Relaxed surfaces of Li2MnF4 (P4122)

Miller indices refer to the conventional cell with roughly a = 6.0 Å, c = 8.5 Å. A slab's termination, or an adsorbate's site, needn't be the most stable one. Unless it was free, the lattice is the bulk crystal's, which may come from another functional.

A (110) slab (48 F, 24 Li and 12 Mn atoms, net moment 60 μB), relaxed in r2SCAN+U:
84
Lattice="8.4216 0 0 0 8.4961 0 0 0 27.0242" pbc="T T F"
F 0.121 0.658 8.1
F 1.929 3.202 8.145
F 6.695 3.47 8.122
Li 0.118 3.566 8.11
Li 0.395 7.241 8.084
F 4.391 5.335 8.207
Li 6.317 5.319 8.225
F 8.413 5.443 8.232
F 6.391 7.271 8.235
F 2.23 7.535 8.261
F 4.097 0.896 8.387
Mn 2.06 1.212 8.397
Mn 4.338 7.34 8.372
Li 3.157 4.283 9.149
Li 7.244 0.053 9.317
Mn 6.26 3.072 10.058
F 0.011 3.22 10.217
F 6.326 5.227 10.282
Mn 0.008 5.343 10.326
F 0.147 7.434 10.258
F 2.187 1.012 10.439
F 6.153 1.045 10.376
F 4.173 3.095 10.366
F 2.118 5.408 10.45
F 4.113 7.457 10.428
Li 4.175 0.909 10.488
Li 2.171 7.556 10.511
Li 1.047 2.135 11.431
Li 5.273 6.368 11.415
Li 6.322 0.962 12.303
F 6.324 3.084 12.292
Li 0.022 7.633 12.257
F 4.311 1.035 12.426
F 8.319 1.031 12.423
F 0.011 5.415 12.435
F 1.984 7.487 12.424
F 6.47 7.485 12.36
Mn 4.228 3.095 12.522
F 2.108 3.276 12.583
F 4.234 5.238 12.574
Mn 2.133 5.434 12.612
Li 3.139 0.04 13.519
Li 7.35 4.209 13.505
F 6.318 0.972 14.441
Mn 6.344 7.31 14.412
F 0.024 7.506 14.45
Mn 0.017 1.153 14.502
F 0.1 3.213 14.598
F 4.108 3.217 14.601
F 6.194 5.257 14.6
F 4.222 7.329 14.589
F 2.114 1.164 14.733
Li 2.111 3.287 14.721
F 2.26 5.259 14.664
Li 4.233 5.111 14.767
Li 5.258 2.113 15.593
Li 1.063 6.376 15.609
Li 8.386 3.339 16.536
Li 6.381 5.189 16.513
F 1.943 3.203 16.649
F 6.397 3.236 16.585
F 8.324 5.287 16.596
F 6.328 7.337 16.574
F 8.384 1.154 16.658
Mn 4.218 7.401 16.698
F 2.115 7.517 16.743
F 4.222 1.028 16.808
F 4.358 5.31 16.766
Mn 2.049 1.176 16.966
Li 3.033 4.195 17.707
Li 7.368 8.461 17.875
Mn 6.271 3.036 18.627
F 8.308 3.352 18.637
Mn 0.127 5.404 18.652
F 6.441 5.209 18.763
F 2.18 5.473 18.789
F 4.202 7.301 18.792
F 0.18 7.409 18.817
Li 2.106 7.426 18.799
Li 4.329 0.682 18.914
F 2.484 0.778 18.903
F 6.14 1.046 18.879
F 4.332 3.59 18.924
Li 4.606 5.503 18.94

A (110) slab (48 F, 24 Li and 12 Mn atoms, net moment 60 μB), relaxed in r2SCAN+U with the first 28 atoms held:
84
Lattice="8.4216 0 0 0 8.4961 0 0 0 26.1261" pbc="T T F"
Li 1.053 2.13 11.388
Li 5.263 6.366 11.388
Li 6.316 0.898 12.286
Li 0 7.598 12.286
F 4.326 1.01 12.419
F 8.307 1.031 12.398
F 6.322 3.076 12.366
F 8.416 5.42 12.366
F 1.991 7.486 12.419
F 6.431 7.465 12.398
Mn 4.211 3.068 12.568
F 2.1 3.271 12.56
F 4.216 5.226 12.56
Mn 2.105 5.428 12.568
Li 3.158 0 13.518
Li 7.369 4.248 13.506
F 6.311 0.977 14.464
Mn 0 1.18 14.457
Mn 6.316 7.317 14.457
F 0.006 7.519 14.464
F 0.115 3.238 14.605
F 4.096 3.217 14.626
F 2.22 5.279 14.626
F 6.201 5.258 14.605
F 2.111 1.172 14.659
Li 2.105 3.35 14.738
Li 4.211 5.146 14.738
F 4.205 7.324 14.659
Li 6.03 1.273 8.025
Li 0.287 7.223 8.025
F 4.173 0.918 8.067
F 1.893 3.211 8.134
F 4.423 5.285 8.134
F 2.143 7.578 8.067
F 8.406 0.83 8.181
Mn 2.061 1.207 8.25
F 6.556 3.127 8.174
Li 0.053 3.402 8.196
Li 6.263 5.094 8.196
F 8.182 5.369 8.174
Mn 4.256 7.289 8.25
F 6.332 7.666 8.181
Li 3.158 4.248 9.15
Li 7.369 0 9.574
F 6.1 1.096 10.195
F 8.41 3.222 10.175
F 6.328 5.274 10.175
F 0.216 7.4 10.195
F 2.207 1.01 10.292
F 4.178 3.075 10.327
Mn 6.263 3.165 10.298
Mn 0.053 5.331 10.298
F 2.138 5.421 10.327
F 4.11 7.486 10.292
Li 4.126 0.911 10.573
Li 2.19 7.585 10.573
Li 5.231 2.096 15.728
Li 1.085 6.4 15.728
F 8.401 1.164 16.563
F 1.982 3.239 16.633
F 6.422 3.213 16.565
Li 8.414 3.332 16.603
Li 6.324 5.164 16.603
F 4.334 5.257 16.633
F 8.315 5.283 16.565
F 6.337 7.332 16.563
F 4.19 0.952 16.722
F 2.126 7.545 16.722
Mn 2.078 1.196 16.953
Mn 4.238 7.3 16.953
Li 7.369 0 17.879
Li 3.158 4.248 17.869
Mn 6.241 3.077 18.639
F 8.277 3.371 18.621
F 6.461 5.125 18.621
Mn 0.076 5.419 18.639
F 4.267 3.009 18.749
F 2.049 5.487 18.749
F 6.194 1.108 18.8
F 0.123 7.388 18.8
F 2.27 0.906 18.906
Li 4.196 0.998 18.942
Li 2.121 7.498 18.942
F 4.047 7.59 18.906

A (100) slab (32 F, 16 Li and 8 Mn atoms, net moment 40 μB), relaxed in r2SCAN+U:
56
Lattice="6.0077 0 0 0 8.4216 0 0 0 26.3257" pbc="T T F"
F 1.501 6.28 7.03
F 4.557 6.1 7.07
Li 4.791 4.367 7.32
Li 0.004 7.097 7.364
Mn 2.957 6.347 8.363
F 5.966 0.08 8.526
F 5.989 3.833 8.528
F 3.263 4.119 8.518
F 2.941 0.019 8.729
Li 1.636 3.338 9.005
Li 4.483 0.83 9.153
F 1.558 6.227 10.029
F 4.41 6.331 10.028
Mn 1.325 8.316 10.078
Mn 4.742 4.305 10.151
F 1.511 2.05 10.327
F 4.534 2.159 10.391
F 5.958 0.078 11.638
F 3.142 4.199 11.625
Li 4.461 7.317 11.65
F 0.068 4.098 11.713
Li 1.554 5.283 11.663
F 2.851 8.406 11.681
Mn 2.99 2.095 11.874
Li 5.999 2.082 11.855
F 4.598 6.16 13.135
F 1.429 6.435 13.138
Li 1.207 8.392 13.126
F 1.41 1.949 13.19
F 4.578 2.224 13.187
Li 4.801 4.182 13.2
Li 0.008 6.293 14.47
Mn 3.017 6.306 14.451
F 3.157 4.195 14.645
F 5.94 8.308 14.612
Li 4.454 1.072 14.663
Li 1.547 3.106 14.676
F 0.05 4.289 14.688
F 2.865 8.409 14.701
F 1.473 6.369 15.935
F 4.497 6.261 15.999
Mn 1.266 0.094 16.174
Mn 4.683 4.105 16.248
F 4.45 2.016 16.296
F 1.597 2.121 16.298
Li 1.525 5.041 17.173
Li 4.372 7.549 17.321
F 3.067 4.23 17.597
F 0.041 4.291 17.8
F 0.019 8.043 17.798
F 2.744 8.33 17.808
Mn 3.051 2.136 17.963
Li 1.217 0.156 19.006
Li 6.003 2.886 18.961
F 1.451 1.889 19.256
F 4.507 2.069 19.296

A (103) slab (80 F, 40 Li and 20 Mn atoms, net moment 100 μB), relaxed in r2SCAN+U with the first 54 atoms held:
140
Lattice="6.0077 0 0 0 19.8935 0 0 0 27.6448" pbc="T T F"
F 1.484 5.518 11.527
F 4.524 5.522 11.538
F 1.443 15.28 11.493
F 3.141 0.436 11.578
F 2.866 10.35 11.593
F 0.015 0.524 11.67
F 5.992 10.364 11.72
F 4.565 15.377 11.701
Li 1.27 9.008 12.226
Mn 4.672 18.955 12.226
F 5.992 7.652 12.733
F 4.565 2.639 12.752
F 0.015 17.492 12.783
F 2.866 7.666 12.86
F 1.484 12.498 12.926
F 4.524 12.494 12.915
F 3.141 17.58 12.875
F 1.443 2.736 12.96
Li 4.501 4.484 13.178
Li 1.506 14.423 13.182
Li 0 1.523 13.4
Mn 3.004 1.464 13.428
Mn 1.336 6.287 13.498
Li 4.738 16.233 13.498
Li 0 11.05 13.596
Mn 3.004 11.109 13.569
Li 4.501 8.089 13.818
Li 1.506 18.044 13.814
F 1.443 9.837 14.036
F 1.484 0.075 14.071
F 4.524 0.079 14.081
F 2.866 4.907 14.136
F 3.141 14.887 14.121
F 4.565 9.934 14.244
F 0.015 14.974 14.213
F 5.992 4.921 14.263
Li 1.27 3.565 14.77
Mn 4.672 13.512 14.77
F 5.992 2.209 15.277
F 0.015 12.049 15.327
F 4.565 17.09 15.295
F 2.866 2.223 15.403
F 3.141 12.137 15.418
F 1.484 7.056 15.469
F 4.524 7.051 15.459
F 1.443 17.187 15.503
Li 1.506 8.98 15.725
Li 4.501 18.935 15.722
Li 0 15.974 15.943
Mn 1.336 0.844 16.041
Li 4.738 10.791 16.041
Mn 3.004 15.915 15.971
Li 0 5.607 16.14
Mn 3.004 5.666 16.112
Li 1.328 19.577 7.542
F 0.266 8.274 7.623
F 4.549 13.408 7.744
F 6.001 18.411 7.693
F 2.769 18.504 7.735
F 1.508 3.431 7.911
F 4.589 3.348 7.952
F 1.461 13.366 8.011
Li 1.539 5.24 8.333
Li 5.061 7.378 8.44
Mn 3.062 12.207 8.414
Mn 1.41 17.107 8.418
Mn 2.993 2.192 8.53
Li 5.931 12.318 8.473
Li 4.529 15.008 8.53
Li 0.06 2.282 8.602
Li 4.431 18.875 8.675
F 1.418 0.882 8.858
Li 1.049 9.139 8.884
F 4.52 0.888 8.972
F 3.149 5.888 9.011
F 1.467 10.921 9.02
F 4.55 10.962 9.012
F 2.895 15.768 9.043
F 0.023 5.907 9.122
F 0.068 15.761 9.132
Mn 4.641 4.515 9.71
Li 1.336 14.348 9.683
F 4.573 8.086 10.142
F 0.005 3.055 10.308
F 2.895 13.113 10.343
F 5.966 13.117 10.262
F 1.495 17.949 10.336
F 3.118 3.124 10.377
F 1.415 8.154 10.432
F 4.499 17.912 10.355
Li 4.485 9.979 10.622
Li 1.511 19.856 10.708
Mn 3.013 6.939 10.899
Li 6 6.937 10.938
Li 4.732 1.799 11.027
Mn 1.335 11.748 11.003
Li 0.009 16.472 11.114
Mn 2.991 16.549 11.088
Li 1.488 3.616 11.362
Li 4.494 13.51 11.38
Li 4.5 2.558 16.406
Li 1.499 12.626 16.368
F 1.446 14.501 16.523
F 1.433 4.424 16.56
F 3.114 9.468 16.616
F 4.518 14.539 16.564
F 6.005 19.328 16.637
F 4.574 4.464 16.713
F 5.985 9.47 16.656
F 2.883 19.386 16.656
Li 1.372 17.953 17.337
Mn 4.604 8.115 17.365
F 0.104 16.647 17.71
F 5.944 6.599 17.944
F 3.097 6.725 17.95
F 1.344 11.664 17.905
F 4.522 11.717 17.888
F 4.658 1.468 18.015
F 1.667 1.683 17.975
F 2.821 16.512 17.968
Li 1.56 3.542 18.313
Li 0.025 10.445 18.403
Li 4.32 13.639 18.375
Li 5.731 19.617 18.449
Li 4.707 5.18 18.501
Mn 2.914 10.573 18.491
Li 1.485 7.434 18.627
Mn 1.246 15.077 18.597
Mn 2.946 0.103 18.811
Li 4.582 16.716 18.788
F 1.475 9.19 19.031
F 4.511 9.333 19.036
F 1.284 18.918 18.977
F 3.209 4.097 19.078
F 2.68 13.841 19.095
F 4.399 18.598 19.084
F 5.968 3.953 19.271
F 5.4 14.811 19.322
Mn 4.517 2.686 19.688
F 3.462 1.273 20.474

A (210) slab (64 F, 32 Li and 16 Mn atoms, net moment 80 μB), relaxed in r2SCAN+U:
112
Lattice="8.4216 0 0 0 13.4335 0 0 0 26.3817" pbc="T T F"
F 3.831 10.391 7.74
F 0.356 9.86 7.822
Li 2.074 10.315 8.175
Li 8.382 11.523 8.386
F 6.62 12.145 8.44
F 6.255 5.281 8.475
Li 3.717 12.042 8.484
F 1.819 12.121 8.522
Li 7.57 8.835 8.554
F 2.37 5.544 8.696
Mn 4.372 5.459 8.731
Li 4.435 9.342 9.046
F 4.329 0.301 9.093
Mn 6.347 0.6 9.056
F 8.393 0.947 9.07
F 8.337 7.347 9.189
F 4.093 7.457 9.158
Mn 1.902 7.472 9.453
F 6.302 2.582 9.72
F 6.25 9.428 9.691
Li 7.304 5.968 9.832
F 2.438 9.391 9.822
Mn 8.359 2.859 9.859
Li 1.093 13.052 9.895
F 1.976 2.909 10.067
Li 6.352 11.324 10.228
F 4.342 11.329 10.395
F 8.342 11.573 10.352
F 0.089 4.754 10.561
F 4.143 4.758 10.637
Li 2.149 4.771 10.681
F 6.327 13.357 11.06
Li 5.271 3.344 11.186
F 6.157 6.638 11.189
Mn 4.218 13.271 11.176
F 2.142 0.101 11.33
F 2.232 6.669 11.306
Li 3.272 10.061 11.348
Li 4.167 6.576 11.461
Mn 6.422 8.625 11.642
F 4.243 1.886 11.892
F 8.414 2.126 11.851
F 0.087 8.765 11.865
Mn 2.143 2.147 12.02
F 4.306 8.581 11.972
F 6.412 10.679 12.269
Mn 0.129 10.839 12.264
Li 7.385 0.631 12.506
F 2 4.138 12.548
F 6.462 4.073 12.475
Li 0.046 4.291 12.468
Li 1.125 7.385 12.653
F 2.191 10.834 12.652
Li 6.329 5.935 13.004
F 0.146 12.748 13.127
F 8.333 6.046 13.199
F 4.122 12.761 13.183
F 4.357 6.059 13.254
Li 2.119 12.872 13.378
F 6.402 7.973 13.73
Li 5.335 11.422 13.729
F 6.211 1.235 13.834
Li 4.257 1.082 13.914
F 2.251 1.301 13.907
Li 3.174 4.742 13.876
Mn 4.339 7.968 14.118
F 2.201 8.128 14.113
Mn 6.354 3.227 14.362
F 0.096 10.226 14.41
F 4.204 3.247 14.531
F 0.032 3.488 14.49
F 4.298 10.042 14.517
Mn 2.211 10.182 14.74
Li 8.378 12.23 14.921
Li 7.483 8.746 15.034
F 6.353 5.273 15.051
F 6.443 12.138 15.076
Li 1.061 2.029 15.196
Mn 0.007 5.536 15.205
F 1.947 12.169 15.193
F 2.116 5.45 15.322
Li 6.36 0.602 15.701
F 8.354 0.616 15.745
F 4.3 0.619 15.82
F 4.131 7.234 16.03
F 0.131 7.478 15.987
Li 2.141 7.483 16.154
F 6.186 2.464 16.315
Mn 4.148 2.514 16.523
Li 5.304 5.755 16.487
Li 3.093 12.839 16.55
F 6.648 9.416 16.56
F 2.091 2.791 16.662
F 2.039 9.379 16.691
Mn 6.112 11.335 16.928
F 8.304 11.349 17.223
F 4.126 11.46 17.192
F 4.182 4.426 17.311
Mn 2.136 4.773 17.326
F 0.118 5.072 17.289
Li 0.224 9.465 17.335
Mn 0.161 13.348 17.651
F 6.581 13.263 17.686
Li 3.359 9.972 17.828
F 2.044 0.092 17.906
F 2.409 6.662 17.941
F 6.03 6.686 17.86
Li 7.928 6.765 17.898
Li 4.172 7.284 17.996
Li 6.285 8.492 18.207
F 8.042 8.416 18.641
F 4.567 8.947 18.56

A (001) slab (64 F, 32 Li and 16 Mn atoms, net moment 80 μB), relaxed in r2SCAN+U with the first 54 atoms held:
112
Lattice="6.0077 0 0 0 12.0153 0 0 0 31.1232" pbc="T T F"
F 4.565 0.015 12.289
F 4.565 6.023 12.289
F 1.484 3.141 12.398
F 4.524 3.141 12.409
Li 0 4.738 12.403
Mn 3.004 4.672 12.403
F 1.484 9.149 12.398
F 4.524 9.149 12.409
Li 0 10.745 12.403
Mn 3.004 10.68 12.403
F 1.443 0.015 12.518
F 1.443 6.023 12.518
Li 4.501 1.506 13.456
Li 4.501 7.514 13.456
F 5.992 4.565 14.394
F 5.992 10.572 14.394
Li 1.27 0 14.509
F 2.866 1.484 14.503
Mn 1.336 3.004 14.509
F 2.866 4.524 14.515
Li 1.27 6.008 14.509
F 2.866 7.492 14.503
Mn 1.336 9.011 14.509
F 2.866 10.531 14.515
F 5.992 1.443 14.624
F 5.992 7.451 14.624
Li 4.501 4.501 15.562
Li 4.501 10.509 15.562
F 1.443 5.992 16.5
F 1.443 12 16.5
Li 0 1.27 16.614
Mn 3.004 1.336 16.614
F 1.484 2.866 16.62
F 4.524 2.866 16.609
Li 0 7.278 16.614
Mn 3.004 7.343 16.614
F 1.484 8.874 16.62
F 4.524 8.874 16.609
F 4.565 5.992 16.729
F 4.565 12 16.729
Li 1.506 4.501 17.667
Li 1.506 10.509 17.667
F 0.015 1.443 18.605
F 0.015 7.451 18.605
Li 4.738 0 18.72
F 3.141 1.484 18.725
Mn 4.672 3.004 18.72
F 3.141 4.524 18.714
Li 4.738 6.008 18.72
F 3.141 7.492 18.725
Mn 4.672 9.011 18.72
F 3.141 10.531 18.714
F 0.015 4.565 18.834
F 0.015 10.572 18.834
F 1.501 6.097 8.102
Li 5.627 10.573 8.091
F 1.317 11.881 8.101
Mn 2.871 1.273 8.24
F 4.474 2.594 8.209
F 1.44 2.696 8.215
Mn 2.938 7.5 8.203
F 1.409 8.912 8.181
F 4.548 8.998 8.208
F 4.525 0.002 8.255
Li 0.01 1.429 8.325
F 4.557 6.33 8.321
Li 0.117 7.315 8.337
Li 1.491 4.455 9.057
Li 1.718 10.426 9.264
Mn 4.624 3.018 10.25
Li 4.731 5.962 10.201
F 0.006 10.55 10.192
Li 4.672 0.045 10.325
F 3.103 1.417 10.335
F 5.98 1.427 10.26
F 0.004 4.544 10.35
F 3.139 4.538 10.279
F 0.042 7.444 10.266
F 3.072 7.581 10.321
Mn 4.678 8.944 10.34
F 3.215 10.55 10.317
Li 1.479 1.528 11.37
Li 1.513 7.493 11.387
Li 1.509 7.515 19.742
Li 1.505 1.482 19.757
F 4.549 0.03 20.719
F 1.464 3.135 20.82
F 4.557 3.186 20.836
Li 0.047 4.622 20.817
Mn 2.979 4.615 20.794
F 1.512 9.072 20.782
F 4.524 9.175 20.81
F 1.431 0.024 20.877
F 1.441 5.989 20.859
Mn 2.993 10.691 20.873
Li 5.983 10.776 20.861
F 4.551 5.971 21.04
Li 4.357 7.783 21.982
Li 4.504 1.405 22.064
Li 1.315 0.009 22.84
Li 1.427 6.096 22.771
F 0.073 10.521 22.753
F 2.837 1.479 22.922
Mn 1.463 2.919 22.939
F 0.203 4.577 22.915
F 2.906 4.611 22.94
F 2.754 7.453 22.95
Mn 1.276 8.925 22.874
F 2.66 10.479 22.913
Li 4.656 5.553 23.004
F 5.897 7.325 23.041
F 0.075 1.481 23.052
